Relaxed structures from a DFT study of HfI4 adsorbed on bare α-MoO3(010)

They can include metastable forms and reference structures, such as a clean host or a free molecule. Learned potentials proposed many of the starting structures, and made any amorphous part.

A slab (1 Hf, 4 I, 18 Mo and 54 O atoms), relaxed in r2SCAN+rVV10 with the first 27 atoms held:
77
Lattice="11.0355 0 0 0 11.7096 0 0 0 27" pbc="T T F"
O 2.753 3.767 5
O 6.432 3.767 5
O 10.111 3.767 5
O 2.753 7.671 5
O 6.432 7.671 5
O 10.111 7.671 5
O 2.753 11.574 5
O 6.432 11.574 5
O 10.111 11.574 5
Mo 2.754 3.602 6.657
Mo 6.432 3.602 6.657
Mo 10.111 3.602 6.657
Mo 2.754 7.505 6.657
Mo 6.432 7.505 6.657
Mo 10.111 7.505 6.657
Mo 2.754 11.409 6.657
Mo 6.432 11.409 6.657
Mo 10.111 11.409 6.657
O 2.754 1.868 6.876
O 6.432 1.868 6.876
O 10.111 1.868 6.876
O 2.754 5.771 6.876
O 6.432 5.771 6.876
O 10.111 5.771 6.876
O 2.754 9.674 6.876
O 6.432 9.674 6.876
O 10.111 9.674 6.876
O 0.912 3.887 7.195
O 4.594 3.905 7.178
O 8.276 3.895 7.19
O 0.915 7.813 7.188
O 4.59 7.81 7.19
O 8.272 7.81 7.186
O 4.582 11.698 7.187
O 8.28 11.702 7.185
O 0.916 0.003 7.255
O 2.754 3.895 8.995
O 6.432 3.888 9.012
O 2.76 7.809 9.033
O 6.427 7.806 8.991
O 10.104 7.801 9.016
O 6.435 11.708 8.982
O 10.123 3.887 9.071
O 2.745 11.696 9.099
O 10.111 11.703 9.05
O 0.911 5.945 9.248
O 4.577 2.031 9.267
O 4.593 5.924 9.323
O 8.275 5.921 9.28
O 0.927 2.001 9.447
O 8.275 2.03 9.357
O 0.906 9.821 9.387
O 4.599 9.846 9.406
O 8.272 9.829 9.377
Mo 4.597 4.191 9.544
Mo 8.263 8.086 9.545
Mo 0.906 0.269 9.576
Mo 4.614 0.31 9.571
Mo 8.255 0.292 9.573
Mo 0.932 4.228 9.553
Mo 8.27 4.196 9.567
Mo 0.91 8.078 9.563
Mo 4.598 8.1 9.565
O 8.16 0.131 11.225
O 4.763 0.259 11.226
O 4.585 4.009 11.2
O 8.203 4.099 11.227
O 1.044 4.167 11.213
O 0.892 7.847 11.211
O 8.211 7.848 11.193
O 4.646 7.871 11.213
O 0.834 0.052 11.286
I 2.899 10.117 13.046
I 10.31 2.165 13.061
I 9.701 9.63 13.48
Hf 0.564 11.491 13.482
I 1.055 0.246 16.084

A slab (1 Hf, 4 I, 18 Mo and 54 O atoms), relaxed in r2SCAN+rVV10 with the first 27 atoms held:
77
Lattice="11.0355 0 0 0 11.7096 0 0 0 27" pbc="T T F"
O 2.753 3.767 5
O 6.432 3.767 5
O 10.111 3.767 5
O 2.753 7.671 5
O 6.432 7.671 5
O 10.111 7.671 5
O 2.753 11.574 5
O 6.432 11.574 5
O 10.111 11.574 5
Mo 2.754 3.602 6.657
Mo 6.432 3.602 6.657
Mo 10.111 3.602 6.657
Mo 2.754 7.505 6.657
Mo 6.432 7.505 6.657
Mo 10.111 7.505 6.657
Mo 2.754 11.409 6.657
Mo 6.432 11.409 6.657
Mo 10.111 11.409 6.657
O 2.754 1.868 6.876
O 6.432 1.868 6.876
O 10.111 1.868 6.876
O 2.754 5.771 6.876
O 6.432 5.771 6.876
O 10.111 5.771 6.876
O 2.754 9.674 6.876
O 6.432 9.674 6.876
O 10.111 9.674 6.876
O 4.583 0 7.196
O 0.915 3.891 7.195
O 4.589 3.893 7.19
O 8.272 3.897 7.183
O 0.912 7.816 7.194
O 4.594 7.806 7.175
O 8.275 7.811 7.19
O 0.916 11.705 7.247
O 8.28 11.703 7.184
O 6.439 0 8.975
O 6.427 3.894 9.004
O 10.106 3.895 9.028
O 2.758 7.806 8.992
O 6.43 7.799 9.006
O 10.115 7.81 9.043
O 2.754 3.882 9.053
O 2.744 11.706 9.077
O 10.116 11.696 9.067
O 0.919 5.933 9.265
O 4.583 5.933 9.3
O 8.275 5.934 9.28
O 4.593 9.828 9.299
O 0.896 2.01 9.359
O 4.598 2.019 9.417
O 8.28 2.031 9.351
O 0.923 9.835 9.448
O 8.267 9.832 9.372
Mo 8.261 4.207 9.548
Mo 4.595 8.095 9.543
Mo 0.914 0.288 9.572
Mo 4.616 0.274 9.568
Mo 8.258 0.294 9.575
Mo 0.909 4.214 9.555
Mo 4.597 4.204 9.571
Mo 0.927 8.082 9.564
Mo 8.268 8.091 9.56
O 4.733 0.02 11.208
O 8.143 0.143 11.227
O 0.877 4.112 11.217
O 4.665 4.11 11.231
O 8.201 4.101 11.209
O 1.004 7.8 11.202
O 4.585 7.942 11.202
O 8.221 7.875 11.21
O 0.897 0.187 11.294
I 2.892 1.934 13.05
I 10.276 9.846 13.056
Hf 0.599 0.484 13.479
I 9.733 2.341 13.503
I 1.138 11.679 16.061

A slab (1 Hf, 4 I, 18 Mo and 54 O atoms), relaxed in r2SCAN+rVV10 with the first 27 atoms held:
77
Lattice="11.0355 0 0 0 11.7096 0 0 0 27" pbc="T T F"
O 2.753 3.767 5
O 6.432 3.767 5
O 10.111 3.767 5
O 2.753 7.671 5
O 6.432 7.671 5
O 10.111 7.671 5
O 2.753 11.574 5
O 6.432 11.574 5
O 10.111 11.574 5
Mo 2.754 3.602 6.657
Mo 6.432 3.602 6.657
Mo 10.111 3.602 6.657
Mo 2.754 7.505 6.657
Mo 6.432 7.505 6.657
Mo 10.111 7.505 6.657
Mo 2.754 11.409 6.657
Mo 6.432 11.409 6.657
Mo 10.111 11.409 6.657
O 2.754 1.868 6.876
O 6.432 1.868 6.876
O 10.111 1.868 6.876
O 2.754 5.771 6.876
O 6.432 5.771 6.876
O 10.111 5.771 6.876
O 2.754 9.674 6.876
O 6.432 9.674 6.876
O 10.111 9.674 6.876
O 0.916 3.904 7.194
O 4.592 3.904 7.194
O 8.271 3.9 7.188
O 0.915 7.802 7.205
O 4.591 7.802 7.194
O 8.274 7.802 7.193
O 0.916 11.703 7.194
O 4.591 11.704 7.194
O 8.271 11.707 7.189
O 2.753 3.899 9.035
O 6.435 3.898 9.019
O 10.107 3.899 9.016
O 2.756 7.802 9.044
O 6.431 7.802 9.01
O 10.114 7.802 9.046
O 6.435 11.704 9.022
O 10.108 11.702 9.018
O 2.753 11.702 9.052
O 0.915 2.027 9.302
O 4.592 2.026 9.308
O 8.272 2.027 9.342
O 8.271 5.932 9.336
O 8.272 9.833 9.339
O 0.914 5.928 9.371
O 4.594 5.927 9.361
O 0.915 9.833 9.366
O 4.593 9.838 9.359
Mo 0.908 0.299 9.563
Mo 4.597 0.297 9.564
Mo 8.271 0.292 9.563
Mo 0.91 4.188 9.561
Mo 4.596 4.189 9.56
Mo 8.271 4.197 9.561
Mo 0.918 8.098 9.579
Mo 4.6 8.1 9.572
Mo 8.268 8.098 9.562
O 8.273 0.125 11.221
O 0.858 0.179 11.223
O 4.637 0.174 11.226
O 0.877 3.981 11.214
O 4.62 3.991 11.215
O 8.273 4.037 11.22
O 0.932 7.932 11.243
O 4.646 7.932 11.227
O 8.222 7.933 11.219
I 2.756 5.748 13.509
I 2.78 10.122 13.47
I 10.01 7.966 14.215
Hf 1.625 7.95 14.501
I 2.135 7.973 17.109

A slab (1 Hf, 4 I, 18 Mo and 54 O atoms), relaxed in r2SCAN+rVV10 with the first 27 atoms held:
77
Lattice="11.0355 0 0 0 11.7096 0 0 0 27" pbc="T T F"
O 2.753 3.767 5
O 6.432 3.767 5
O 10.111 3.767 5
O 2.753 7.671 5
O 6.432 7.671 5
O 10.111 7.671 5
O 2.753 11.574 5
O 6.432 11.574 5
O 10.111 11.574 5
Mo 2.754 3.602 6.657
Mo 6.432 3.602 6.657
Mo 10.111 3.602 6.657
Mo 2.754 7.505 6.657
Mo 6.432 7.505 6.657
Mo 10.111 7.505 6.657
Mo 2.754 11.409 6.657
Mo 6.432 11.409 6.657
Mo 10.111 11.409 6.657
O 2.754 1.868 6.876
O 6.432 1.868 6.876
O 10.111 1.868 6.876
O 2.754 5.771 6.876
O 6.432 5.771 6.876
O 10.111 5.771 6.876
O 2.754 9.674 6.876
O 6.432 9.674 6.876
O 10.111 9.674 6.876
O 8.278 0.002 7.175
O 4.585 3.882 7.195
O 8.269 3.909 7.236
O 0.909 7.769 7.197
O 4.593 7.788 7.177
O 8.275 7.785 7.221
O 0.913 11.698 7.199
O 4.591 11.707 7.171
O 0.921 3.871 7.271
O 10.084 3.907 8.898
O 6.437 0.019 8.987
O 10.106 0.003 9.021
O 6.469 3.888 9.036
O 6.455 7.804 8.976
O 10.068 7.774 9.029
O 2.769 11.703 9.017
O 2.744 3.912 9.149
O 2.767 7.773 9.06
O 8.259 2.014 9.342
O 8.263 9.833 9.294
O 0.915 2.009 9.416
O 4.609 2.014 9.378
O 0.903 5.815 9.408
O 4.636 5.887 9.357
O 0.914 9.72 9.371
O 4.615 9.794 9.354
Mo 8.276 0.241 9.55
Mo 0.887 3.797 9.516
Mo 8.292 4.09 9.49
O 8.246 5.848 9.509
Mo 8.264 8.094 9.508
Mo 4.598 0.232 9.572
Mo 4.601 4.122 9.617
Mo 0.909 7.662 9.61
Mo 4.589 8.027 9.576
Mo 0.924 11.519 9.569
O 4.603 0.075 11.232
O 8.271 0.077 11.212
O 8.674 3.827 11.223
O 4.631 7.881 11.239
O 8.226 8.011 11.223
O 0.949 11.69 11.225
O 0.416 3.919 11.253
O 4.657 4.018 11.282
O 0.858 7.789 11.268
Hf 10.069 3.942 12.715
I 7.771 6.378 12.898
I 10.475 1.525 13.753
I 0.479 5.643 14.241
I 7.573 4.13 14.461

A slab (18 Mo and 54 O atoms), relaxed in r2SCAN+rVV10 with the first 27 atoms held:
72
Lattice="11.0355 0 0 0 11.7096 0 0 0 23" pbc="T T F"
O 2.753 3.767 5
O 6.432 3.767 5
O 10.111 3.767 5
O 2.753 7.671 5
O 6.432 7.671 5
O 10.111 7.671 5
O 2.753 11.574 5
O 6.432 11.574 5
O 10.111 11.574 5
Mo 2.754 3.602 6.657
Mo 6.432 3.602 6.657
Mo 10.111 3.602 6.657
Mo 2.754 7.505 6.657
Mo 6.432 7.505 6.657
Mo 10.111 7.505 6.657
Mo 2.754 11.409 6.657
Mo 6.432 11.409 6.657
Mo 10.111 11.409 6.657
O 2.754 1.868 6.876
O 6.432 1.868 6.876
O 10.111 1.868 6.876
O 2.754 5.771 6.876
O 6.432 5.771 6.876
O 10.111 5.771 6.876
O 2.754 9.674 6.876
O 6.432 9.674 6.876
O 10.111 9.674 6.876
O 0.915 3.862 7.202
O 4.593 3.899 7.196
O 8.272 3.899 7.195
O 0.915 7.765 7.202
O 4.593 7.802 7.196
O 8.272 7.801 7.196
O 0.915 11.669 7.202
O 4.593 11.706 7.196
O 8.272 11.706 7.195
O 2.753 3.882 9.045
O 6.432 3.891 9.034
O 10.112 3.881 9.043
O 2.753 7.784 9.044
O 6.432 7.795 9.034
O 10.112 7.785 9.044
O 2.753 11.688 9.044
O 6.432 11.698 9.034
O 10.112 11.688 9.044
O 4.592 2.019 9.344
O 8.273 2.019 9.342
O 4.592 5.922 9.343
O 8.273 5.922 9.343
O 4.592 9.826 9.342
O 8.273 9.825 9.343
O 0.914 1.881 9.366
O 0.914 5.784 9.366
O 0.915 9.688 9.367
Mo 4.592 0.284 9.57
Mo 8.272 0.284 9.57
Mo 0.914 3.62 9.593
Mo 4.593 4.188 9.571
Mo 8.273 4.188 9.569
Mo 0.914 7.523 9.594
Mo 4.592 8.091 9.57
Mo 8.272 8.091 9.57
Mo 0.914 11.427 9.594
O 4.599 0.12 11.228
O 8.266 0.122 11.227
O 0.914 3.792 11.249
O 4.599 4.024 11.228
O 8.267 4.023 11.227
O 0.914 7.694 11.25
O 4.599 7.928 11.227
O 8.266 7.927 11.227
O 0.914 11.599 11.249
